Relaxed crystal structures

YMoON (Pnma), no spin, relaxed in r2SCAN:
{"group": "Pnma", "cell": {"a": 5.697, "b": 3.169, "c": 10.733}, "sites": [["Y", "4c", 0.0813, 0.25, 0.1485], ["Mo", "4c", 0.4351, 0.25, 0.9151], ["O", "4c", 0.1719, 0.25, 0.7581], ["N", "4c", 0.264, 0.25, 0.4994]]}

YMoNF (Pnma), no spin, relaxed in r2SCAN:
{"group": "Pnma", "cell": {"a": 5.693, "b": 3.307, "c": 13.687}, "sites": [["Y", "4c", 0.0855, 0.25, 0.1096], ["Mo", "4c", 0.433, 0.25, 0.9399], ["F", "4c", 0.1404, 0.25, 0.8259], ["N", "4c", 0.2692, 0.25, 0.5011]]}

YMoN2 (Pnma), relaxed in PBEsol:
{"group": "Pnma", "cell": {"a": 5.643, "b": 3.17, "c": 10.455}, "sites": [["Y", "4c", 0.0785, 0.25, 0.1454], ["Mo", "4c", 0.4328, 0.25, 0.9057], ["N", "4c", 0.1659, 0.25, 0.7504], ["N", "4c", 0.2573, 0.25, 0.4929]]}
